Relaxed structures: TiGa6

One point defect at a time was put into TiGa6: Ga-on-Ti antisite; Ti-on-Ga antisite (site 1 of 2). The perfect cell has 28 atoms. Its lattice was held, and the atoms relaxed.

TiGa6 (P63/mmc), relaxed in r2SCAN:
{"group": "P6_3/mmc", "cell": {"a": 5.552, "c": 8.875}, "sites": [["Ga", "6g", 0, 0.5, 0], ["Ga", "6h", 0.1573, 0.3145, 0.75], ["Ti", "2c", "1/3", "2/3", 0.25]]}

TiGa6 (P63/mmc), relaxed in PBEsol:
{"group": "P6_3/mmc", "cell": {"a": 5.52, "c": 8.868}, "sites": [["Ga", "6g", 0, 0.5, 0], ["Ga", "6h", 0.1581, 0.3162, 0.75], ["Ti", "2c", "1/3", "2/3", 0.25]]}

TiGa6 (P63/mmc), relaxed in r2SCAN+D3(BJ)-ATM+SOC:
{"group": "P6_3/mmc", "cell": {"a": 5.523, "c": 8.849}, "sites": [["Ga", "6g", 0, 0.5, 0], ["Ga", "6h", 0.1575, 0.315, 0.75], ["Ti", "2c", "1/3", "2/3", 0.25]]}

A neutral Ga-on-Ti antisite in TiGa6 (P63/mmc), 28-atom cell, relaxed in r2SCAN:
{"group": "P-6m2", "cell": {"a": 5.552, "c": 17.751}, "sites": [["Ga", "1a", 0, 0, 0], ["Ga", "3j", 0.5055, 0.0109, 0], ["Ga", "3k", 0.5101, 0.0203, 0.5], ["Ga", "6n", 0.1668, 0.3335, 0.3773], ["Ga", "6n", 0.1688, 0.3376, 0.1277], ["Ga", "6n", 0.3506, 0.1753, 0.2522], ["Ti", "1b", 0, 0, 0.5], ["Ti", "2h", "1/3", "2/3", 0.2575]]}

A neutral Ga-on-Ti antisite in TiGa6 (P63/mmc), 28-atom cell, relaxed in PBEsol:
{"group": "P-6m2", "cell": {"a": 5.52, "c": 17.735}, "sites": [["Ga", "1a", 0, 0, 0], ["Ga", "3j", 0.505, 0.01, 0], ["Ga", "3k", 0.5094, 0.0187, 0.5], ["Ga", "6n", 0.1667, 0.3333, 0.3774], ["Ga", "6n", 0.1686, 0.3372, 0.1282], ["Ga", "6n", 0.3496, 0.1748, 0.2527], ["Ti", "1b", 0, 0, 0.5], ["Ti", "2h", "1/3", "2/3", 0.2578]]}

A neutral Ga-on-Ti antisite in TiGa6 (P63/mmc), 28-atom cell, relaxed in r2SCAN+D3(BJ)-ATM+SOC:
{"group": "P-6m2", "cell": {"a": 5.523, "c": 17.698}, "sites": [["Ga", "1a", 0, 0, 0], ["Ga", "3j", 0.5054, 0.0109, 0], ["Ga", "3k", 0.51, 0.0199, 0.5], ["Ga", "6n", 0.1667, 0.3335, 0.3772], ["Ga", "6n", 0.1688, 0.3375, 0.1276], ["Ga", "6n", 0.3504, 0.1752, 0.2522], ["Ti", "1b", 0, 0, 0.5], ["Ti", "2h", "1/3", "2/3", 0.2572]]}

A neutral Ti-on-Ga antisite (site 1 of 2) in TiGa6 (P63/mmc), 28-atom cell, relaxed in r2SCAN:
{"group": "C2/m", "cell": {"a": 9.617, "b": 5.552, "c": 17.751, "beta": 90.0}, "sites": [["Ga", "2d", 0, 0.5, 0.5], ["Ga", "4e", 0.25, 0.25, 0], ["Ga", "4f", 0.25, 0.25, 0.5], ["Ga", "4i", 0.0064, 0.5, 0.2509], ["Ga", "4i", 0.1424, 0, 0.877], ["Ga", "4i", 0.1604, 0, 0.3743], ["Ga", "8j", 0.0751, 0.2362, 0.6234], ["Ga", "8j", 0.0894, 0.2415, 0.1225], ["Ga", "8j", 0.2465, 0.2514, 0.7499], ["Ti", "2b", 0, 0.5, 0], ["Ti", "4i", 0.1563, 0.5, 0.8696], ["Ti", "4i", 0.1705, 0.5, 0.3756]]}

A neutral Ti-on-Ga antisite (site 1 of 2) in TiGa6 (P63/mmc), 28-atom cell, relaxed in PBEsol:
{"group": "C2/m", "cell": {"a": 9.561, "b": 5.52, "c": 17.735, "beta": 90.0}, "sites": [["Ga", "2d", 0, 0.5, 0.5], ["Ga", "4e", 0.25, 0.25, 0], ["Ga", "4f", 0.25, 0.25, 0.5], ["Ga", "4i", 0.0054, 0.5, 0.2505], ["Ga", "4i", 0.1445, 0, 0.8762], ["Ga", "4i", 0.1606, 0, 0.3745], ["Ga", "8j", 0.0762, 0.2376, 0.6237], ["Ga", "8j", 0.0886, 0.2425, 0.1219], ["Ga", "8j", 0.2479, 0.2518, 0.7501], ["Ti", "2b", 0, 0.5, 0], ["Ti", "4i", 0.1573, 0.5, 0.8699], ["Ti", "4i", 0.1698, 0.5, 0.3755]]}

A neutral Ti-on-Ga antisite (site 1 of 2) in TiGa6 (P63/mmc), 28-atom cell, relaxed in r2SCAN+D3(BJ)-ATM+SOC:
{"group": "C2/m", "cell": {"a": 9.566, "b": 5.523, "c": 17.698, "beta": 90.0}, "sites": [["Ga", "2d", 0, 0.5, 0.5], ["Ga", "4e", 0.25, 0.25, 0], ["Ga", "4f", 0.25, 0.25, 0.5], ["Ga", "4i", 0.0064, 0.5, 0.2509], ["Ga", "4i", 0.1425, 0, 0.8774], ["Ga", "4i", 0.1607, 0, 0.3742], ["Ga", "8j", 0.0751, 0.2364, 0.6234], ["Ga", "8j", 0.0896, 0.2416, 0.1228], ["Ga", "8j", 0.2462, 0.2511, 0.7499], ["Ti", "2b", 0, 0.5, 0], ["Ti", "4i", 0.1563, 0.5, 0.8697], ["Ti", "4i", 0.1706, 0.5, 0.3755]]}
